Relaxed structures: GaAs/Al0.5Ga0.5As0.3125P0.6875 on GaAs(001)

Each layer is strained to the substrate's lattice, and an alloy is one quasirandom cell.

A superlattice of the two layers (Al10As33Ga38P15), relaxed in r2SCAN:
96
Lattice="7.9917 0 0 0 7.9917 0 0 0 33.0974" pbc="T T T"
Ga 4.005 4.039 0.719
Ga 3.994 7.948 0.696
Ga 0.003 7.989 0.735
Ga 7.985 3.998 0.756
As 2.008 4.006 2.137
As 2.008 7.981 2.13
As 5.984 7.982 2.13
As 5.985 4.005 2.153
Ga 2.009 1.997 3.536
Ga 5.983 1.993 3.542
Ga 1.999 5.995 3.555
Ga 5.993 5.998 3.559
As 0.002 1.996 4.943
As 3.994 1.996 4.962
As 0.001 5.996 4.963
As 3.995 5.996 4.966
Ga 0.001 0.004 6.367
Ga 3.995 0.001 6.373
Ga 0 3.992 6.364
Ga 3.995 3.995 6.371
As 1.996 0.001 7.779
As 5.995 0.001 7.779
As 1.996 3.994 7.778
As 5.995 3.994 7.778
Ga 1.997 1.997 9.188
Ga 5.994 1.997 9.19
Ga 1.997 5.995 9.187
Ga 5.995 5.994 9.188
As 0.001 1.996 10.597
As 3.995 1.996 10.597
As 0.001 5.995 10.597
As 3.995 5.995 10.598
Ga 0 0 12.009
Ga 3.996 0.001 12.012
Ga 0.003 3.996 12.003
Ga 3.993 3.995 12.004
As 1.996 0.002 13.423
As 5.996 0.002 13.423
As 1.997 3.994 13.417
As 5.995 3.994 13.401
Ga 1.993 2.001 14.835
Ga 5.999 2.011 14.824
Ga 1.997 5.991 14.827
Ga 5.995 5.981 14.816
As 4.002 2.009 16.229
As 4.001 5.984 16.225
As 7.987 5.986 16.231
As 7.985 2.006 16.254
Ga 4.037 7.991 17.615
Al 7.948 7.979 17.634
Ga 3.997 3.998 17.655
Ga 7.99 4.009 17.671
P 2.007 4.005 18.985
P 5.984 4.007 18.984
As 2.007 7.984 18.982
P 5.983 7.982 18.97
Ga 2.003 2.046 20.328
Al 5.988 1.994 20.27
Ga 5.949 5.998 20.313
Ga 2.047 5.949 20.358
As 4.014 1.995 21.706
As 7.972 1.995 21.702
P 4.012 5.997 21.705
As 7.979 5.997 21.701
Ga 4.046 4.041 23.053
Al 7.94 4 23.088
Al 3.997 7.949 23.086
Al 7.991 7.989 23.116
As 2.006 4.002 24.422
P 5.986 4.003 24.429
P 2.005 7.986 24.42
P 5.987 7.986 24.422
Al 5.986 2.002 25.733
Al 5.993 5.99 25.739
Al 2.006 1.955 25.779
Ga 2 6.036 25.786
P 4.011 1.995 27.064
P 7.976 1.998 27.068
P 4.01 5.997 27.067
P 7.977 5.995 27.069
Ga 3.997 3.998 28.383
Ga 7.99 4.007 28.395
Ga 4.047 7.99 28.374
Al 7.939 7.984 28.377
P 2.006 4.003 29.71
P 5.985 4.005 29.714
As 2.002 7.983 29.717
P 5.988 7.982 29.736
Al 5.99 2.005 31.015
Ga 2.001 2.045 31.052
Ga 2.048 5.946 31.086
Ga 5.948 5.985 31.06
As 4.006 2.01 32.439
As 7.981 2.009 32.437
P 4.004 5.98 32.438
As 7.988 5.983 32.437
